Relaxed structures from a DFT study of the aqueous equilibrium [TiO(OH)4]²⁻ + C2H4O2 ⇌ [TiO(C2H3O2)(OH)3(H2O)]²⁻; ligand, in any protonation state: acetate

They can include metastable forms and fragments. Learned potentials proposed many of the starting structures.

A dissolved species (2 C, 6 H, 6 O and 1 Ti atoms, charge -2, singlet), relaxed in B3LYP-D4 in a continuum of water:
15
pbc="F F F"
Ti 0.379 2.11 -0.396
O -0.32 -0.138 0.323
C 0.075 -1.29 -0.037
C -0.6 -2.488 0.61
O 0.98 -1.484 -0.897
H -0.136 -3.435 0.304
H -1.665 -2.498 0.325
H -0.558 -2.392 1.707
O 0.781 2.122 1.48
O -1.473 2.061 -0.9
O 1.57 1.135 -1.502
O 0.764 3.707 -0.801
H 0.587 1.246 1.849
H -1.827 1.18 -0.7
H 1.445 0.164 -1.365

A dissolved species (2 C, 8 H, 7 O and 1 Ti atoms, charge -2, singlet), relaxed in B3LYP-D4 in a continuum of water:
18
pbc="F F F"
Ti -0.478 -1.082 1.578
O 0.644 -0.148 -0.438
C 0.389 0.881 -1.127
C 1.339 1.243 -2.254
O -0.599 1.648 -0.911
H 0.816 1.775 -3.061
H 2.112 1.918 -1.849
H 1.844 0.351 -2.652
O 1.071 -2.256 1.622
O -1.421 -2.042 0.138
O -2.014 0.561 0.998
O 0.418 0.483 2.359
O -1.338 -1.641 2.913
H 0.929 0.984 1.708
H -2.753 0.113 0.558
H -1.526 1.044 0.256
H 1.689 -2.074 0.898
H -1.12 -1.757 -0.737

A dissolved species (2 C, 8 H, 7 O and 1 Ti atoms, charge -2, singlet), relaxed in B3LYP-D4 in a continuum of water:
18
pbc="F F F"
Ti -0.435 -0.986 1.547
O 0.673 -0.187 -0.537
C 0.417 0.813 -1.265
C 1.393 1.172 -2.371
O -0.6 1.559 -1.11
H 0.863 1.558 -3.253
H 2.054 1.975 -2.001
H 2.019 0.313 -2.65
O 1.14 -2.11 1.697
O -1.345 -2.073 0.169
O -2.012 0.565 0.85
O 0.438 0.673 2.16
O -1.297 -1.476 2.905
H 0.206 0.91 3.069
H -2.734 0.067 0.436
H -1.529 1.008 0.081
H 1.784 -1.942 0.992
H -1.035 -1.84 -0.718

A dissolved species (2 C, 6 H, 6 O and 1 Ti atoms, charge -2, singlet), relaxed in B3LYP-D4 in a continuum of water:
15
pbc="F F F"
Ti -0.006 0.396 1.617
O -0.358 -1.151 -0.886
C -0.043 0.001 -1.265
C 0.111 0.322 -2.736
O 0.183 0.956 -0.439
H 1.181 0.478 -2.953
H -0.411 1.26 -2.977
H -0.267 -0.492 -3.366
O -0.428 -1.006 2.934
O 1.774 -0.392 1.376
O -1.929 0.572 1.309
O 0.36 1.819 2.437
H 0.366 -1.417 3.303
H 1.8 -1.214 0.865
H -2.334 -0.132 0.783

A dissolved species (2 C, 6 H, 6 O and 1 Ti atoms, charge -2, singlet), relaxed in B3LYP-D4 in a continuum of water:
15
pbc="F F F"
Ti 1.392 0.658 -0.85
O -1.997 0.805 0.223
C -1.278 -0.062 0.776
C -1.841 -0.916 1.895
O -0.06 -0.29 0.458
H -1.726 -1.981 1.64
H -2.899 -0.693 2.082
H -1.261 -0.738 2.815
O 2.103 -1.166 -0.829
O 2.576 1.114 -2.308
O -0.144 1.381 -1.766
O 1.989 1.675 0.367
H -0.935 1.319 -1.189
H 2.427 0.624 -3.13
H 1.654 -1.731 -0.184

A dissolved species (2 C, 8 H, 7 O and 1 Ti atoms, charge -2, singlet), relaxed in B3LYP-D4 in a continuum of water:
18
pbc="F F F"
Ti -1.824 -0.455 -0.086
O 1.246 1.433 0.644
C 1.521 0.296 0.15
C 2.985 -0.07 -0.022
O 0.65 -0.533 -0.237
H 3.128 -1.159 0.006
H 3.61 0.417 0.74
H 3.315 0.291 -1.011
O -1.349 1.739 0.547
O -3.494 -0.285 0.011
O -1.514 0.336 -1.871
O -1.314 -0.751 1.796
O -1.689 -2.309 -0.642
H -1.521 2.286 -0.235
H -0.769 -2.595 -0.741
H -0.567 0.407 -2.06
H -2.073 -0.748 2.396
H -0.341 1.7 0.617

A dissolved species (2 C, 6 H, 6 O and 1 Ti atoms, charge -2, singlet), relaxed in B3LYP-D4 in a continuum of water:
15
pbc="F F F"
Ti 1.338 0.562 -0.759
O -0.631 -2.053 0.629
C -0.955 -0.881 0.94
C -2.075 -0.641 1.932
O -0.39 0.165 0.468
H -1.672 -0.113 2.812
H -2.541 -1.581 2.253
H -2.836 0.015 1.48
O 1.131 -1.259 -1.365
O 2.56 0.957 -2.21
O 0.254 2.148 -1.159
O 2.394 0.729 0.555
H 0.7 2.781 -1.738
H 2.17 0.924 -3.096
H 0.553 -1.751 -0.743

A dissolved species (2 C, 6 H, 6 O and 1 Ti atoms, charge -2, singlet), relaxed in B3LYP-D4 in a continuum of water:
15
pbc="F F F"
Ti 1.327 0.046 -0.493
O -2.738 -1.304 0.133
C -1.685 -0.67 0.372
C -1.613 0.245 1.58
O -0.641 -0.777 -0.367
H -2.598 0.359 2.051
H -1.218 1.23 1.291
H -0.909 -0.182 2.311
O 1.645 -1.655 -1.405
O 2.982 0.743 -1.214
O 0.399 1.675 -1.043
O 1.71 0.003 1.151
H -0.553 1.693 -0.877
H 2.994 0.857 -2.177
H 0.899 -2.264 -1.314

A dissolved species (2 C, 6 H, 6 O and 1 Ti atoms, charge -2, singlet), relaxed in B3LYP-D4 in a continuum of water:
15
pbc="F F F"
Ti -0.657 -1.466 0.664
O -0.868 1.451 -1.338
C 0.262 1.224 -0.84
C 1.429 2.136 -1.167
O 0.509 0.261 -0.036
H 1.689 2.716 -0.265
H 1.182 2.832 -1.979
H 2.313 1.54 -1.438
O 0.723 -1.385 2.048
O -0.255 -2.407 -0.683
O -1.681 -2.664 1.777
O -2.186 -0.334 0.34
H 1.431 -0.761 1.835
H -1.947 -3.508 1.385
H -1.944 0.365 -0.303

A dissolved species (2 C, 8 H, 7 O and 1 Ti atoms, charge -2, singlet), relaxed in B3LYP-D4 in a continuum of water:
18
pbc="F F F"
Ti -0.112 -0.217 1.458
O 0.497 0.223 -0.668
C -0.104 0.712 -1.678
C 0.649 0.688 -2.996
O -1.274 1.18 -1.648
H 0.58 -0.33 -3.415
H 0.216 1.392 -3.719
H 1.715 0.91 -2.841
O -1.616 0.863 1.031
O -0.946 -1.854 0.749
O -0.675 -0.523 3.256
O 1.531 -1.31 1.434
O 1.033 1.253 1.985
H -1.875 -1.711 0.518
H -1.329 -1.23 3.354
H 1.974 1.054 2.096
H 1.402 -2.173 1.014
H -1.666 1.073 0.07

A dissolved species (2 C, 6 H, 6 O and 1 Ti atoms, charge -2, singlet), relaxed in B3LYP-D4 in a continuum of water:
15
pbc="F F F"
Ti -0.442 1.346 0.177
O 0.45 -0.204 -1.031
C 0.828 -1.423 -0.911
C 0.688 -2.083 0.449
O 1.315 -2.069 -1.867
H 1.388 -1.605 1.153
H -0.325 -1.929 0.849
H 0.91 -3.157 0.394
O -2.047 0.245 0.027
O 0.517 2.456 -1.114
O -1.54 2.862 0.656
O 0.443 1.058 1.584
H 1.146 1.949 -1.647
H -1.909 -0.666 -0.267
H -1.422 3.221 1.547

A dissolved species with 12 outer waters (2 C, 30 H, 18 O and 1 Ti atoms, charge -2, singlet), relaxed in B3LYP-D4 in a continuum of water:
51
pbc="F F F"
Ti -0.138 0.087 0.89
O 0.307 -1.666 -1.969
C 0.288 -0.429 -2.119
C 0.299 0.176 -3.503
O 0.234 0.406 -1.137
H 1.073 0.954 -3.57
H -0.672 0.664 -3.68
H 0.467 -0.59 -4.269
O -0.646 -1.176 2.309
O 1.737 -0.388 1.085
O -1.997 -0.164 0.212
O -0.143 1.615 1.582
H 0.01 -1.23 3.024
H 2.125 -1.258 0.851
H -2.634 -0.235 0.943
O -0.141 3.044 -1.713
H 0.087 2.093 -1.56
H 0.11 3.219 -2.632
O -3.226 -0.755 2.917
H -3.662 -1.615 2.83
H -2.257 -0.952 2.804
O -1.473 -3.558 1.278
H -1.944 -3.251 0.472
H -1.164 -2.716 1.702
O -3.925 3.474 0.809
H -3.521 2.96 0.064
H -4.725 3.867 0.431
O 3.304 1.662 0.294
H 2.759 0.883 0.591
H 2.69 2.426 0.385
O -2.776 1.999 -1.195
H -2.477 1.184 -0.701
H -1.945 2.451 -1.444
O 1.339 3.658 0.601
H 0.93 3.666 -0.29
H 0.796 2.967 1.062
O 2.045 -0.665 3.775
H 1.994 -0.494 2.798
H 1.857 0.193 4.183
O 0.743 -3.871 -0.362
H 0.004 -3.867 0.292
H 0.576 -3.065 -0.899
O -2.461 -2.411 -1.13
H -1.646 -2.492 -1.653
H -2.324 -1.538 -0.658
O 3.019 -2.876 0.694
H 2.205 -3.343 0.37
H 3.153 -3.2 1.598
O 3.634 1.305 -2.392
H 4.583 1.412 -2.553
H 3.53 1.439 -1.414

A dissolved species with 12 outer waters (2 C, 30 H, 18 O and 1 Ti atoms, charge -2, singlet), relaxed in B3LYP-D4 in a continuum of water:
51
pbc="F F F"
Ti -0.153 -0.843 0.21
O -1.47 -1.789 -2.394
C -1.505 -0.537 -2.417
C -2.083 0.215 -3.59
O -1.025 0.167 -1.456
H -1.252 0.669 -4.153
H -2.727 1.034 -3.236
H -2.646 -0.451 -4.255
O 0.126 -2.425 1.247
O 1.264 -1.255 -1.074
O -2.056 -0.845 0.731
O 0.568 0.418 1.097
H 0.847 -2.349 1.91
H 0.999 -1.779 -1.844
H -2.204 -1.363 1.542
O -2.854 1.577 1.455
H -2.609 0.645 1.157
H -3.812 1.565 1.595
O -0.329 -0.816 4.635
H -0.506 0.06 4.197
H -0.354 -0.646 5.588
O -1.825 -2.676 3.127
H -1.426 -2.054 3.773
H -1.125 -2.726 2.427
O 2.408 1.037 -1.808
H 1.918 1.722 -1.297
H 1.961 0.173 -1.564
O -2.246 -3.34 -4.492
H -1.971 -2.738 -3.755
H -2.016 -2.858 -5.299
O 1.018 2.798 -0.115
H 0.101 2.971 -0.422
H 0.9 1.972 0.419
O -1.716 2.746 -0.846
H -1.486 1.86 -1.21
H -2.174 2.509 -0.009
O 1.551 1.393 -4.401
H 2.332 1.637 -4.918
H 1.889 1.278 -3.478
O -0.668 1.477 3.233
H -1.557 1.594 2.836
H -0.145 1.127 2.464
O 3.049 0.3 2.16
H 2.149 0.393 1.754
H 3.658 0.33 1.388
O 4.583 0.506 -0.194
H 3.852 0.755 -0.814
H 5.166 1.28 -0.172
O 1.944 -1.965 3.387
H 1.214 -1.538 3.886
H 2.448 -1.218 2.991

A dissolved species with 12 outer waters (2 C, 32 H, 19 O and 1 Ti atoms, charge -2, singlet), relaxed in B3LYP-D4 in a continuum of water:
54
pbc="F F F"
Ti 0.104 0.181 0.524
O 1.302 1.212 -1.479
C 0.876 1.974 -2.393
C 1.873 2.606 -3.34
O -0.355 2.264 -2.541
H 1.449 2.704 -4.349
H 2.094 3.621 -2.968
H 2.813 2.039 -3.371
O 1.876 -0.082 1.267
O 0.329 -1.381 -0.642
O -1.596 0.759 -0.819
O 0.077 2.067 1.054
O -0.94 -0.458 1.695
H 0.634 2.708 0.568
H -1.961 -0.016 -1.279
H -1.205 1.355 -1.533
H 2.061 0.439 2.066
H 0.983 -1.291 -1.355
O 1.352 2.045 3.446
H 1.951 2.806 3.443
H 0.844 2.119 2.594
O 2.917 -0.894 -2.239
H 3.284 -1.211 -1.383
H 2.471 -0.049 -2.007
O -2.904 -3.902 2.642
H -2.868 -4.722 2.128
H -1.958 -3.612 2.733
O -2.117 -2.275 -1.376
H -2.621 -2.07 -0.551
H -1.19 -1.983 -1.165
O -1.608 -4.924 -0.814
H -2.257 -5.195 -0.147
H -1.871 -4 -1.06
O -2.182 3.464 1.04
H -1.368 2.882 1.091
H -2.902 2.862 0.802
O -1.098 4.628 -1.258
H -0.91 3.832 -1.803
H -1.579 4.271 -0.475
O 0.7 -3.838 0.425
H -0.055 -4.331 0.035
H 0.615 -2.931 0.026
O -3.309 -1.623 1.035
H -3.29 -2.449 1.567
H -2.482 -1.148 1.308
O -0.374 -2.897 2.793
H 0.065 -3.315 2.013
H -0.57 -1.982 2.467
O 3.732 -1.698 0.315
H 3.064 -1.079 0.736
H 4.598 -1.34 0.56
O 1.427 4.34 -0.127
H 1.525 4.944 0.623
H 0.556 4.574 -0.528

A dissolved species with 12 outer waters (2 C, 32 H, 19 O and 1 Ti atoms, charge -2, singlet), relaxed in B3LYP-D4 in a continuum of water:
54
pbc="F F F"
Ti 0.527 0.29 0.283
O 1.555 1.518 -1.68
C 0.989 2.156 -2.623
C 1.805 2.436 -3.868
O -0.216 2.535 -2.578
H 1.334 3.203 -4.497
H 2.828 2.739 -3.6
H 1.881 1.501 -4.448
O 2.109 -0.806 0.284
O -0.302 -0.664 -1.214
O -1.087 1.798 -0.219
O 1.355 1.827 1.143
O -0.309 -0.401 1.606
H 1.713 2.481 0.525
H -1.984 1.372 -0.236
H -0.868 2.106 -1.152
H 2.717 -0.664 -0.472
H -0.468 -0.165 -2.025
O 2.304 -2.268 -3.579
H 1.649 -2.661 -2.948
H 2.886 -3.001 -3.829
O 0.251 2.896 3.344
H 0.713 2.512 2.547
H -0.327 2.164 3.648
O -2.55 -1.765 1.021
H -1.699 -1.301 1.258
H -2.934 -2.036 1.868
O -1.64 3.889 1.531
H -1.417 3.225 0.837
H -0.983 3.689 2.238
O 1.935 -3.401 0.602
H 2.823 -3.787 0.627
H 2.07 -2.406 0.503
O -1.495 0.692 3.715
H -1.05 0.227 2.949
H -1.507 0.054 4.443
O 0.444 -3.133 -1.747
H 0.16 -2.187 -1.553
H 1.005 -3.371 -0.975
O 0.429 -2.724 2.905
H 0.988 -3.123 2.206
H 0.151 -1.872 2.495
O -3.571 2.109 2.514
H -2.994 2.84 2.191
H -2.944 1.546 3.021
O -3.552 0.687 0.119
H -3.303 -0.223 0.397
H -3.662 1.175 0.971
O 3.573 -0.242 -2.12
H 3.157 -0.95 -2.663
H 2.891 0.472 -2.072
O -2.013 -3.997 -0.608
H -2.198 -3.222 -0.033
H -1.168 -3.768 -1.052
